Relaxed structures: amorphous Si54Mg19Al15Zn12 oxide

A learned potential made each cell by melting and quenching, and DFT then relaxed it at 0 K.

A cell of the glass, with its volume free (Al6Mg7O63Si21Zn5), relaxed in r2SCAN+rVV10:
102
Lattice="10.9453 0 0 0 10.9453 0 0 0 10.9453" pbc="T T T"
Mg 5.089 5.294 0.411
O 9.77 3.351 0.513
O 6.189 7.148 0.558
O 3.194 5.593 0.745
Si 2.606 7.107 0.821
O 0.606 0.69 0.895
O 6.524 1.36 0.909
Si 0.072 4.231 0.916
Si 7.789 6.973 0.889
Si 5.3 8.579 0.885
O 8.908 0.784 1.049
Si 10.172 10.765 1.103
O 1.291 3.18 1.249
O 3.779 8.151 1.17
O 8.386 8.343 1.521
O 7.947 5.674 1.804
Si 7.761 1.562 1.924
O 1.442 7.288 1.945
Si 0.952 1.829 2.066
O 7.75 3.181 2.216
O 10.856 5.153 2.247
O 5.551 4.76 2.327
O 5.818 8.889 2.404
O 10.191 9.913 2.474
O 4.478 2.124 2.75
Si 7.124 4.575 2.71
Si 9.228 8.684 2.91
O 10.582 1.945 2.986
Si 0.45 6.501 2.951
O 3.921 10.453 2.976
O 2.054 1.289 3.078
Al 4.387 3.778 3.221
O 10.128 7.428 3.3
O 2.77 4.342 3.442
Si 3.601 0.999 3.458
O 8.18 1.113 3.492
Si 4.842 9.309 3.653
O 8.204 9.03 4.054
Si 9.519 1.797 4.192
O 7.356 4.841 4.267
O 1.134 6.163 4.395
O 4.019 8.257 4.501
O 5.899 10.133 4.687
O 9.313 3.284 4.767
O 5.067 3.775 4.817
Si 2.084 4.902 4.766
O 3.686 1.007 5.111
Si 7.273 9.412 5.32
O 10.183 0.983 5.451
Si 8.313 4.329 5.491
O 1.44 3.759 5.69
O 3.303 5.524 5.759
Mg 2.593 2.214 6.12
Si 4.584 4.487 6.12
Zn 3.232 7.581 6.054
Zn 4.901 0.044 6.23
O 8.892 5.606 6.197
O 6.787 8.175 6.174
O 8.033 10.459 6.275
O 7.598 3.452 6.731
O 9.854 8.189 6.763
O 5.602 5.476 6.913
Si 10.623 1.236 6.998
Mg 7.571 6.698 6.993
O 4.052 3.284 7.096
O 1.569 7.957 7.149
O 1.201 1.621 7.27
Al 9.097 9.673 7.391
Si 0.11 7.367 7.479
Mg 0.756 3.803 7.561
O 9.883 2.581 7.675
O 0.161 5.726 7.806
O 4.038 7.448 7.897
O 5.193 10.42 7.92
O 10.323 10.87 7.934
Si 8.399 3.211 8.135
Si 5.108 6.306 8.274
O 6.492 6.986 8.72
Zn 6.279 9.026 8.677
Al 3.824 3.408 8.844
Mg 2.632 8.508 8.792
O 8.851 4.598 8.947
O 8.258 9.193 8.869
O 2.136 3.732 8.958
O 10.579 7.614 9.094
O 7.59 2.275 9.163
O 4.403 5.155 9.245
Al 10.107 5.819 9.392
O 2.451 10.323 9.356
Zn 4.195 0.073 9.49
Mg 0.706 10.929 9.576
O 4.627 2.059 9.66
Mg 2.223 5.391 9.908
Al 9.365 8.507 10.001
O 2.138 7.348 10.237
Al 6.236 2.281 10.371
O 8.794 6.844 10.544
O 0.334 5.231 10.585
O 5.451 9.531 10.553
O 6.353 3.996 10.747
O 10.279 9.822 10.721
Zn 8.194 4.009 10.847

A cell of the glass, with its volume free (Al6Mg8O63Si21Zn4), relaxed in r2SCAN+rVV10:
102
Lattice="10.9121 0 0 0 10.9121 0 0 0 10.9121" pbc="T T T"
O 0.268 2.397 0.087
O 6.284 4.802 0.089
O 4.21 6.517 0.139
Al 8.66 7.961 0.125
Si 2.953 7.551 0.189
O 5.353 1.739 0.326
Mg 4.354 4.471 0.527
Si 9.086 10.9 0.528
Si 7.707 4.176 0.565
O 1.708 6.614 0.613
O 7.488 0.099 0.824
O 9.408 9.318 0.809
O 7.653 2.633 1.001
Si 0.158 6.547 1.008
O 7.291 7.467 1.112
O 2.255 1.126 1.191
Si 6.639 1.403 1.32
O 10.846 4.957 1.349
O 3.17 8.665 1.325
Al 0.487 1.636 1.617
O 10.086 0.503 1.754
O 8.079 4.916 2.005
O 3.409 3.644 2.077
Si 2.783 2.138 2.407
O 10.684 7.314 2.378
Si 6.97 7.967 2.634
O 5.64 8.9 2.62
Mg 10.016 9.309 2.737
O 6.219 1.211 2.811
Al 3.968 8.373 2.799
O 1.254 2.465 2.968
Mg 10.369 5.475 3.247
O 8.253 8.582 3.344
O 3.637 1.2 3.43
Si 7.403 5.248 3.426
O 6.481 6.588 3.394
Mg 2.773 4.915 3.555
O 3.35 6.912 3.731
Mg 5.443 10.665 3.711
O 6.464 4.098 4.046
O 8.729 5.491 4.314
O 3.741 9.264 4.349
O 0.968 4.976 4.478
O 10.118 10.263 4.522
O 3.892 4.014 4.871
Zn 3.792 2.015 5.063
Si 3.232 7.904 5.099
O 6.761 10.163 5.12
Mg 8.607 9.122 5.187
Si 5.442 4.062 5.291
O 9.314 1.695 5.566
O 1.685 8.015 5.554
Si 10.367 0.42 5.691
O 0.921 1.18 5.719
O 9.94 7.684 5.754
O 5.619 2.564 6.005
Si 0.673 4.596 6.011
Zn 8.877 5.938 6.095
O 10.021 4.145 6.248
O 5.763 5.277 6.31
O 4.176 7.364 6.279
Si 0.451 7.581 6.472
O 1.65 3.515 6.735
Si 6.553 10.217 6.696
O 3.26 1.415 6.787
Si 9.259 2.764 6.789
O 0.655 5.977 6.898
Si 1.692 1.873 6.951
O 7.749 3.297 7.086
O 7.493 8.869 7.113
O 10.194 10.632 7.146
O 7.142 0.711 7.293
Si 6.565 2.219 7.322
Si 4.788 6.216 7.257
O 5.086 10.072 7.259
O 2.387 9.779 7.612
Al 3.681 10.877 7.771
O 8.599 6.505 7.857
O 9.905 2.253 8.116
O 3.7 5.45 8.077
Si 7.437 7.6 8.145
O 0.458 8.083 8.059
O 5.924 6.933 8.252
O 1.279 1.47 8.433
Al 10.481 0.634 8.68
O 5.731 2.445 8.668
Mg 10.441 6.265 8.821
Si 1.534 9.138 8.797
Zn 2.387 4.453 8.949
O 3.829 0.703 9.372
O 0.62 4.802 9.46
O 0.768 10.27 9.649
O 7.594 8.037 9.672
O 2.557 8.235 9.69
Si 4.653 2.043 9.82
O 9.321 0.43 9.95
O 3.608 3.279 10.026
Zn 1.95 0.988 10.225
O 8.909 4.395 10.437
Mg 6.074 6.721 10.519
Al 10.605 3.977 10.699
O 10.089 6.987 10.664

A cell of the glass, with its volume free (Al6Mg7O63Si21Zn5), relaxed in r2SCAN+rVV10:
102
Lattice="10.7849 0 0 0 10.7849 0 0 0 10.7849" pbc="T T T"
O 1.859 5.354 0.046
Al 4.568 2.169 0.108
Mg 0.213 1.611 0.33
O 0.632 7.973 0.437
O 10.405 3.391 0.62
O 6.711 8.091 1.09
Mg 3.587 9.977 1.139
O 5.8 2.792 1.206
Si 7.047 3.791 1.17
O 6.625 5.356 1.244
Al 6.936 9.838 1.297
O 10.504 6.061 1.496
Mg 10.139 9.917 1.462
O 1.638 10.269 1.48
Mg 2.073 3.925 1.609
O 5.458 10.648 1.879
Si 6.337 6.78 1.955
Si 0.622 7.346 1.972
O 2.345 2.022 2.138
O 10.633 1.018 2.221
O 8.18 3.389 2.285
Zn 9.809 4.465 2.293
O 4.779 6.92 2.348
O 8.296 10.336 2.279
Si 1.448 0.757 2.436
O 2.102 6.961 2.51
O 3.438 4.686 2.845
Mg 8.813 1.555 2.927
O 10.571 8.357 2.924
Si 3.481 6.291 3.08
O 0.676 4.085 3.242
O 7.336 6.801 3.229
O 3.642 9.994 3.34
Si 5.142 10.701 3.478
O 5.037 1.534 3.987
O 1.546 0.322 4.076
Zn 3.709 3.365 4.212
Zn 7.989 9.982 4.325
O 6.102 9.833 4.384
O 7.666 1.349 4.511
O 10.38 2.06 4.578
Si 0.714 3.3 4.623
O 3.66 6.66 4.644
Si 8.057 6.717 4.635
Si 2.642 9.862 4.638
O 9.196 5.504 4.667
O 1.608 8.69 4.718
Al 10.595 8.62 4.768
O 9.953 10.298 4.798
O 8.839 8.08 4.978
Si 0.226 0.673 5.114
Si 6.294 1.951 5.051
O 2.099 2.636 5.077
O 6.314 3.616 5.113
O 6.949 6.171 5.721
O 3.525 10.291 5.872
O 0.186 4.062 5.962
O 3.669 4.388 5.957
Si 3.356 5.967 6.081
Si 9.658 4.946 6.162
Si 6.834 4.652 6.252
O 1.82 6.375 6.448
O 0.924 0.56 6.517
O 5.712 1.52 6.484
O 8.342 4.135 6.735
O 0.268 8.514 6.78
Al 4.476 0.382 7.018
Mg 2.545 3.041 7.026
O 10.048 6.192 7.078
O 4.34 6.599 7.203
Si 0.643 7.009 7.34
O 6.07 4.598 7.714
Al 0.608 10.053 7.65
O 3.302 1.372 7.924
O 5.365 10.27 8.216
O 9.87 10.559 8.202
O 2.199 4.235 8.427
Si 5.26 5.978 8.39
O 7.685 0.992 8.578
Mg 7.078 2.994 8.682
O 1.999 9.989 8.77
O 6.332 7.001 8.927
O 0.991 7.107 8.91
O 9.532 2.534 9.018
Si 9.237 0.862 9.146
Si 6.282 0.371 9.183
Si 2.551 0.726 9.253
O 5.667 1.869 9.522
O 1.26 1.551 9.592
O 4.304 5.408 9.56
O 9.889 5.241 9.651
Si 2.892 4.596 9.789
Zn 2.212 8.334 9.925
Zn 5.556 8.324 9.979
Si 9.508 3.774 10.118
Al 0.343 6.229 10.424
O 6.684 10.173 10.385
O 3.624 0.658 10.522
O 7.841 3.69 10.456
O 9.492 0.432 10.68
O 3.859 8.53 10.724
O 3.336 3.378 10.783

A cell of the glass, with its volume free (Al6Mg7O63Si21Zn5), relaxed in r2SCAN+rVV10:
102
Lattice="10.9245 0 0 0 10.9245 0 0 0 10.9245" pbc="T T T"
O 9.543 7.655 0.515
O 0.766 9.345 0.548
O 4.888 2.287 0.641
O 1.928 5.311 0.74
O 2.93 10.805 0.73
O 4.607 7.271 0.797
O 7.265 3.413 0.887
Mg 2.661 7.313 0.969
Si 8.229 8.489 1.048
O 10.264 4.855 1.132
O 1.073 2.89 1.337
Zn 2.081 1.404 1.532
Si 5.98 2.667 1.739
Si 0.84 4.429 1.678
O 8.732 9.912 1.662
Mg 8.672 4.233 2.11
O 5.384 9.846 2.069
O 6.745 1.304 2.223
O 7.531 7.664 2.214
Mg 5.584 7.929 2.269
Zn 3.436 10.072 2.511
O 2.717 8.23 2.672
Si 6.007 0.078 2.974
O 5.512 3.526 2.988
O 2.084 0.391 3.232
O 9.6 0.838 3.215
Si 8.805 10.363 3.206
O 1.008 4.804 3.262
O 7.761 5.201 3.541
O 4.802 0.588 3.882
O 9.4 3.436 3.93
Mg 8.258 7.125 3.933
O 7.284 10.403 3.887
O 5.161 7.613 4.035
O 9.434 9.159 4.13
Si 2.336 7.819 4.185
Si 9.931 1.952 4.361
O 0.717 7.946 4.357
O 3.157 3.792 4.497
Al 4.899 3.939 4.587
Si 1.96 4.837 4.61
O 2.674 6.303 4.583
Si 1.589 0.708 4.738
O 0.578 2.012 4.665
Si 8.62 4.69 4.83
O 9.474 6.038 5.123
Si 10.764 9.026 5.138
O 2.966 8.87 5.268
O 0.559 10.453 5.251
O 5.532 5.338 5.42
Si 5.626 6.937 5.385
Al 4.473 1.102 5.505
O 9.013 1.521 5.591
O 7.193 7.567 5.614
O 2.765 0.977 5.789
O 5.278 2.639 5.775
Zn 6.833 9.513 5.794
O 1.129 4.715 6.032
O 8.057 4.151 6.257
O 5.468 10.854 6.423
O 4.812 7.612 6.64
O 10.195 8.526 6.573
Si 3.399 8.404 6.777
Mg 9.037 6.838 6.85
O 8.145 10.363 6.929
Si 8.827 0.917 7.068
Zn 6.538 2.969 7.128
O 2.226 7.533 7.42
Si 0.578 4.636 7.553
O 10.189 0.346 7.727
O 3.655 9.659 7.763
O 8.065 2.027 7.938
O 10.116 5.473 7.883
Al 9.457 9.502 7.883
O 0.097 3.112 7.961
Mg 9.032 3.763 8.012
Si 4.977 10.555 7.978
O 8.211 8.041 8.266
Zn 0.771 1.373 8.47
O 6.17 9.717 8.649
O 1.568 5.207 8.729
O 4.701 0.972 8.754
Al 2.079 7.104 9.065
O 6.048 3.273 9.232
O 5.843 7.195 9.205
Si 6.913 8.401 9.167
O 1.611 0.051 9.408
O 9.976 9.433 9.521
O 3.068 3.063 9.729
O 8.327 4.63 9.721
Al 4.599 2.301 9.836
O 3.544 6.066 9.753
O 0.462 7.16 9.902
Al 2.538 4.603 10.095
O 2.667 8.499 10.147
Mg 9.943 5.738 10.235
Si 6.919 4.127 10.319
Si 5.001 6.505 10.387
Si 10.675 8.486 10.555
Si 2.049 9.989 10.557
O 7.272 8.714 10.718
O 5.895 5.253 10.86

A cell of the glass, with its volume free (Al6Mg8O63Si21Zn4), relaxed in r2SCAN+rVV10:
102
Lattice="10.8549 0 0 0 10.8549 0 0 0 10.8549" pbc="T T T"
O 10.799 4.136 0.114
Si 3.491 5.205 0.101
O 7.064 5.274 0.117
O 5.724 1.703 0.346
Mg 6.672 7.258 0.55
O 0.664 0.417 0.857
O 3.216 2.03 0.884
Si 3.796 8.024 0.867
O 7.027 10.376 0.969
O 8.381 8.079 1.144
Mg 2.702 0.045 1.326
Si 8.444 9.673 1.258
Si 5.942 0.591 1.514
O 5.261 8.174 1.492
Si 10.568 4.659 1.627
Si 7.409 4.884 1.647
O 2.939 5 1.604
O 8.979 4.639 1.867
O 0.353 6.099 1.9
O 2.716 7.718 2.005
O 4.593 10.745 2.018
Mg 2.606 3.183 2.323
O 6.644 3.678 2.364
O 6.772 6.212 2.436
O 0.533 3.544 2.511
Al 1.951 6.272 2.567
O 9.05 10.263 2.663
Zn 0.081 0.191 2.797
O 6.623 1.208 2.868
Zn 5.201 9.181 3.135
O 1.877 10.294 3.081
Si 6.224 2.643 3.526
O 4.587 2.824 3.614
Si 7.108 6.805 3.92
O 7.033 8.465 3.902
O 2.169 2.441 4.121
O 2.099 5.499 4.083
O 8.627 6.354 4.125
Al 0.411 3.177 4.228
Al 8.445 9.574 4.225
O 10.55 1.489 4.399
Si 2.414 9.454 4.388
O 1.481 8.106 4.59
O 4.021 9.23 4.575
O 9.653 3.972 4.684
O 9.848 8.777 4.708
Si 3.572 2.715 4.92
O 6.929 2.73 4.965
O 6.211 6.08 5.091
Mg 8.772 2.084 5.26
Si 9.327 5.458 5.27
O 8.103 10.835 5.414
Si 0.122 7.995 5.5
Si 2.246 5.108 5.635
Zn 0.963 0.81 5.692
O 3.563 4.137 5.681
O 10.559 6.423 5.742
O 2.194 10.335 5.727
O 0.961 3.995 5.785
O 4.059 1.639 5.973
Mg 4.088 10.572 6.444
O 8.267 5.279 6.493
Si 6.634 5.452 6.572
Zn 5.784 2.311 6.798
O 2.249 6.131 6.811
O 5.969 0.359 6.935
O 0.249 8.791 6.917
Si 7.406 10.517 6.882
O 7.28 8.908 7.105
O 1.44 1.868 7.208
O 9.567 2.388 7.168
Al 0.298 3.183 7.205
O 5.997 4.151 7.293
O 6.287 6.544 7.715
O 8.373 0.268 8.033
Si 6.408 8.076 8.233
O 3.138 10.736 8.267
O 0.369 4.401 8.439
O 4.954 8.728 8.376
Al 2.608 1.517 8.479
Si 8.789 1.77 8.534
Mg 1.378 6.253 8.469
Si 0.635 8.758 8.483
O 2.135 8.168 8.682
O 7.594 2.696 8.965
O 4.15 2.156 9.086
O 10.634 7.545 9.147
Al 3.461 9.249 9.062
O 0.481 10.22 9.186
Mg 6.517 4.224 9.329
O 7.215 7.978 9.622
O 9.875 1.5 9.739
O 1.59 2.376 9.686
Si 1.008 3.838 9.827
O 2.222 5.008 9.932
Mg 9.084 8.011 10.128
Si 10.612 0.205 10.39
O 4.638 4.081 10.633
Si 4.362 2.406 10.657
O 4.025 6.711 10.703
O 3.336 9.327 10.844
O 9.422 9.994 10.83

A cell of the glass, with its volume free (Al6Mg7O63Si21Zn5), relaxed in r2SCAN+rVV10:
102
Lattice="10.8473 0 0 0 10.8473 0 0 0 10.8473" pbc="T T T"
O 2.262 0.29 0.251
Si 3.24 6.36 0.325
Zn 4.835 8.791 0.578
Al 0.752 1.105 0.668
O 1.209 2.793 0.672
Si 8.186 6.351 0.653
Si 0.984 4.327 0.783
O 9.681 6.926 0.838
Al 6.603 3.821 0.889
O 0.208 9.146 0.894
Al 3.764 0.73 1.032
O 8.005 4.826 1.004
O 3.953 2.465 1.141
O 2.689 4.904 1.112
O 4.235 7.183 1.291
O 7.116 7.312 1.444
O 6.787 2.251 1.453
Si 7.546 9.131 1.622
O 7.898 10.742 1.69
O 5.277 4.678 1.772
Si 10.288 8.139 1.792
Si 3.873 3.857 1.863
O 0.17 4.809 2.057
O 0.34 0.763 2.289
Si 7.479 1.237 2.431
O 8.887 8.7 2.544
O 6.021 9.194 2.451
O 4.001 0.106 2.655
Mg 5.506 6.587 2.721
O 0.079 7.461 3.141
O 8.676 2.006 3.226
O 3.442 3.851 3.422
Si 5.309 10.395 3.382
Al 10.785 5.75 3.486
O 6.382 0.739 3.571
Si 0.822 0.517 3.747
O 1.437 9.855 4.021
O 3.943 6.626 4.081
O 6.757 6.615 4.196
O 1.824 1.729 4.253
O 9.245 5.843 4.373
Mg 9.299 8.099 4.413
O 1.243 5.167 4.527
Al 3.014 5.264 4.482
O 10.276 0.524 4.691
Si 9.209 1.747 4.723
Zn 0.842 3.3 4.724
Mg 3.639 2.469 4.836
Si 7.724 5.616 4.942
O 4.888 9.848 4.879
O 7.151 4.083 5.032
Mg 4.201 8.016 5.347
O 9.965 3.014 5.432
Si 1.146 9.316 5.52
O 7.96 8.926 5.643
O 7.89 1.517 5.656
O 10.531 8.768 5.809
O 5.386 2.153 5.881
O 3.418 4.323 5.925
Si 6.9 2.792 6.037
O 2.196 8.16 6.082
Zn 5.059 0.285 6.311
O 1.498 10.641 6.372
O 7.816 6.322 6.516
Si 7.238 7.893 6.606
O 2.588 2.172 6.708
O 5.615 7.864 6.762
Mg 9.355 9.764 7.075
Si 2.882 3.687 7.302
Si 2.288 0.712 7.391
Zn 9.421 2.805 7.455
O 7.458 3.286 7.469
O 3.376 6.66 7.626
O 3.775 0.134 7.735
O 9.662 0.925 7.725
Si 2.087 7.6 7.691
O 1.466 4.235 7.806
O 0.743 6.73 8.131
O 7.788 8.499 8.088
O 9.767 4.645 8.196
Mg 7.805 5.089 8.249
O 5.819 5.465 8.152
Al 4.955 6.99 8.206
O 3.968 3.542 8.475
Si 0.395 5.165 8.607
O 1.327 0.909 8.652
O 2.229 8.857 8.672
O 10.451 9.619 8.775
Si 10.593 0.379 8.953
Si 5.026 4.512 9.22
O 5.606 8.024 9.489
Si 7.233 8.134 9.591
Zn 3.244 10.257 9.583
O 7.854 6.603 9.854
O 4.16 5.677 9.991
Mg 0.741 8.504 10.029
O 6.119 3.777 10.076
O 0.583 4.986 10.204
O 10.289 0.973 10.387
O 2.011 7.168 10.691
O 7.643 9.133 10.768
O 4.738 10.521 10.809
